Relaxed surfaces of EuWO4 (I41/a)

Miller indices refer to the conventional cell with roughly a = 5.4 Å, c = 11.9 Å. A slab's termination, or an adsorbate's site, needn't be the most stable one. Unless it was free, the lattice is the bulk crystal's, which may come from another functional.

A (112) slab (8 Eu, 32 O and 8 W atoms, net moment 56 μB), relaxed in r2SCAN:
48
Lattice="6.9936 0 0 0 7.6078 0 0 0 28.5607" pbc="T T F"
O 1.561 0.768 7.8
O 4.72 0.454 8.68
O 6.913 6.22 8.893
O 4.272 5.127 9.097
W 1.764 0.998 9.486
W 5.285 6.586 9.477
Eu 5.159 2.76 9.563
Eu 1.829 4.873 9.608
O 2.753 2.517 9.656
O 0.149 1.41 10.186
O 2.443 7.109 10.288
O 6.661 4.321 10.919
O 5.296 6.912 11.259
O 2.571 4.342 11.878
O 4.782 2.475 11.971
O 2.162 1.403 12.425
Eu 6.685 0.936 12.66
W 3.177 2.858 12.702
W 6.66 4.739 12.668
Eu 3.194 6.681 12.683
O 0.688 6.2 12.892
O 5.04 5.061 13.381
O 0.316 3.299 13.521
O 4.589 0.623 14.09
O 3.191 3.18 14.471
O 0.47 0.505 15.04
O 2.741 6.351 15.18
O 0.099 5.212 15.669
W 4.603 0.946 15.859
Eu 1.095 2.867 15.901
Eu 4.587 4.731 15.877
W 1.12 6.673 15.893
O 5.618 2.401 16.136
O 2.999 1.329 16.59
O 5.209 7.07 16.682
O 2.484 4.5 17.302
O 1.119 7.09 17.642
O 5.337 4.302 18.272
O 0.638 2.394 18.375
O 5.027 1.287 18.905
Eu 2.621 1.044 18.998
Eu 5.951 6.539 18.953
W 6.016 2.806 19.075
W 2.496 4.826 19.084
O 3.508 6.284 19.464
O 0.867 5.192 19.668
O 3.06 3.35 19.881
O 6.219 3.036 20.761

A (101) slab (6 Eu, 24 O and 6 W atoms, net moment 42 μB), relaxed in r2SCAN:
36
Lattice="5.3795 0 0 -2.6898 6.4557 0 0 0 28.9085" pbc="T T F"
O -0.296 2.074 7.676
Eu 1.275 0.188 7.961
O 3.371 4.334 8.124
O 0.612 5.313 8.615
W 4.031 2.865 8.864
O 2.645 1.75 9.183
O -0.05 0.33 9.936
W 1.346 5.554 10.204
O -0.501 3.219 10.421
O 2.149 4.115 10.928
O 0.038 6.126 11.301
Eu 1.347 1.79 11.42
Eu -1.341 4.423 12.6
O 5.303 0.066 12.719
O 3.252 2.067 13.089
O 0.554 2.959 13.489
W 4.028 0.634 13.847
O 0.052 5.875 14.156
O 2.637 4.527 14.752
W 1.351 3.312 15.061
O 4.825 0.986 15.419
O 2.128 1.879 15.819
O 0.076 3.88 16.189
Eu -1.349 5.978 16.308
Eu 4.032 2.156 17.489
O 2.652 4.275 17.608
O 0.54 6.287 17.981
O 0.501 0.727 18.488
W 1.344 4.848 18.705
O 0.05 3.616 18.972
O 2.734 2.196 19.726
W 1.349 1.081 20.044
O 2.078 5.089 20.293
O -0.681 6.068 20.785
Eu -1.275 3.758 20.948
O 0.296 1.872 21.233

A (001) slab (4 Eu, 16 O and 4 W atoms, net moment 28 μB), relaxed in r2SCAN:
24
Lattice="5.3795 0 0 0 5.3795 0 0 0 26.2233" pbc="T T F"
O 1.53 0.479 7.794
O 3.849 2.211 7.794
Eu 0 4.035 8.746
W 2.69 1.345 8.804
O 3.589 0.051 9.717
O 1.791 2.638 9.717
O 0.845 0.064 10.66
O 4.534 2.625 10.66
W 0 1.345 11.611
Eu 2.69 4.035 11.659
O 4.115 0.554 12.608
O 1.264 2.136 12.608
O 4.115 3.243 13.616
O 1.264 4.826 13.616
Eu 2.69 1.345 14.564
W 0 4.035 14.612
O 0.845 2.754 15.564
O 4.534 5.315 15.564
O 3.589 2.741 16.507
O 1.791 5.328 16.507
W 2.69 4.035 17.42
Eu 0 1.345 17.477
O 1.53 3.169 18.43
O 3.849 4.9 18.43
